Relaxed surfaces of Sc2CoGa (P4/mmm)

Miller indices refer to the conventional cell with roughly a = 3.3 Å, c = 6.5 Å. A slab's termination, or an adsorbate's site, needn't be the most stable one. Unless it was free, the lattice is the bulk crystal's, which may come from another functional.

A (102) slab (10 Co, 10 Ga and 20 Sc atoms), relaxed in r2SCAN:
40
Lattice="3.2466 0 0 0 18.45 0 0 0 24.2983" pbc="T T F"
Sc 0 5.471 7.235
Sc 0 14.696 7.235
Ga 1.623 7.939 7.529
Ga 1.623 17.164 7.529
Sc 0 1.322 7.562
Sc 0 10.547 7.562
Co 1.623 3.485 7.882
Co 1.623 12.71 7.882
Ga 1.623 5.801 9.588
Ga 1.623 15.026 9.588
Sc 0 3.395 9.824
Sc 0 12.62 9.824
Co 1.623 1.157 9.852
Sc 0 8.202 9.944
Co 1.623 10.382 9.852
Sc 0 17.427 9.944
Sc 0 1.069 12.15
Ga 1.623 3.47 12.149
Sc 0 5.871 12.149
Co 1.623 8.082 12.149
Sc 0 10.294 12.15
Ga 1.623 12.695 12.149
Sc 0 15.096 12.149
Co 1.623 17.307 12.149
Co 1.623 5.783 14.446
Sc 0 7.963 14.354
Co 1.623 15.008 14.446
Sc 0 17.188 14.354
Sc 0 3.545 14.475
Sc 0 12.77 14.475
Ga 1.623 1.139 14.71
Ga 1.623 10.364 14.71
Co 1.623 3.455 16.416
Co 1.623 12.68 16.416
Sc 0 5.617 16.736
Sc 0 14.842 16.736
Ga 1.623 8.226 16.77
Ga 1.623 17.451 16.77
Sc 0 1.469 17.063
Sc 0 10.694 17.063

A (001) slab (2 Co, 2 Ga and 4 Sc atoms), relaxed in r2SCAN with the first 4 atoms held:
8
Lattice="3.2466 0 0 0 3.2466 0 0 0 26.2441" pbc="T T F"
Co 1.623 1.623 10.726
Sc 0 0 12.241
Ga 1.623 1.623 14.003
Sc 0 0 15.764
Ga 1.623 1.623 7.558
Sc 0 0 9.191
Co 1.623 1.623 17.342
Sc 0 0 18.74

A (110) slab (10 Co, 10 Ga and 20 Sc atoms), relaxed in r2SCAN:
40
Lattice="4.5914 0 0 0 13.1057 0 0 0 24.0827" pbc="T T F"
Sc 0 1.523 7.398
Ga 2.296 3.276 7.433
Sc 0 5.03 7.398
Sc 0 8.076 7.398
Ga 2.296 9.829 7.433
Sc 0 11.583 7.398
Co 2.296 0 7.672
Co 2.296 6.553 7.672
Co 0 0 9.712
Ga 0 3.276 9.709
Co 0 6.553 9.712
Ga 0 9.829 9.709
Sc 2.296 1.508 9.75
Sc 2.296 5.045 9.75
Sc 2.296 8.061 9.75
Sc 2.296 11.598 9.75
Co 2.296 0 12.041
Sc 0 1.519 12.041
Ga 2.296 3.276 12.041
Sc 0 5.034 12.041
Co 2.296 6.553 12.041
Sc 0 8.072 12.041
Ga 2.296 9.829 12.041
Sc 0 11.587 12.041
Sc 2.296 1.508 14.332
Sc 2.296 5.045 14.332
Sc 2.296 8.061 14.332
Sc 2.296 11.598 14.332
Co 0 0 14.371
Ga 0 3.276 14.374
Co 0 6.553 14.371
Ga 0 9.829 14.374
Co 2.296 0 16.411
Co 2.296 6.553 16.411
Ga 2.296 3.276 16.65
Ga 2.296 9.829 16.65
Sc 0 1.523 16.685
Sc 0 5.03 16.685
Sc 0 8.076 16.685
Sc 0 11.583 16.685

A (103) slab (12 Co, 12 Ga and 24 Sc atoms, net moment 0.5 μB), relaxed in r2SCAN:
48
Lattice="3.2466 0 0 0 23.4779 0 0 0 25.7737" pbc="T T F"
Ga 1.623 20.697 7.64
Sc 0 23.039 7.883
Sc 0 11.241 8.059
Sc 0 3.437 8.442
Sc 0 15.157 8.526
Co 1.623 1.46 8.761
Co 1.623 13.135 8.802
Ga 1.623 17.609 9.117
Ga 1.623 5.723 9.298
Sc 0 8.216 9.686
Sc 0 19.935 9.801
Co 1.623 10.39 10.14
Co 1.623 22.176 10.132
Sc 0 0.892 10.616
Sc 0 12.586 10.672
Ga 1.623 3.246 10.834
Ga 1.623 14.929 10.922
Sc 0 17.247 11.605
Sc 0 5.482 11.687
Co 1.623 7.663 11.799
Co 1.623 19.406 11.985
Sc 0 9.833 12.335
Sc 0 21.597 12.348
Ga 1.623 0.476 12.853
Ga 1.623 12.227 12.921
Sc 0 2.87 13.439
Sc 0 14.584 13.425
Co 1.623 16.775 13.788
Co 1.623 5.04 13.975
Sc 0 7.221 14.087
Sc 0 18.934 14.169
Ga 1.623 9.457 14.94
Ga 1.623 21.252 14.851
Sc 0 0.117 15.102
Sc 0 11.811 15.158
Co 1.623 2.313 15.633
Co 1.623 14.005 15.642
Sc 0 16.246 15.973
Sc 0 4.487 16.088
Ga 1.623 6.98 16.476
Ga 1.623 18.572 16.656
Co 1.623 11.243 17.013
Co 1.623 23.046 16.972
Sc 0 21.024 17.248
Sc 0 9.266 17.332
Sc 0 1.462 17.715
Sc 0 13.142 17.891
Ga 1.623 15.484 18.134
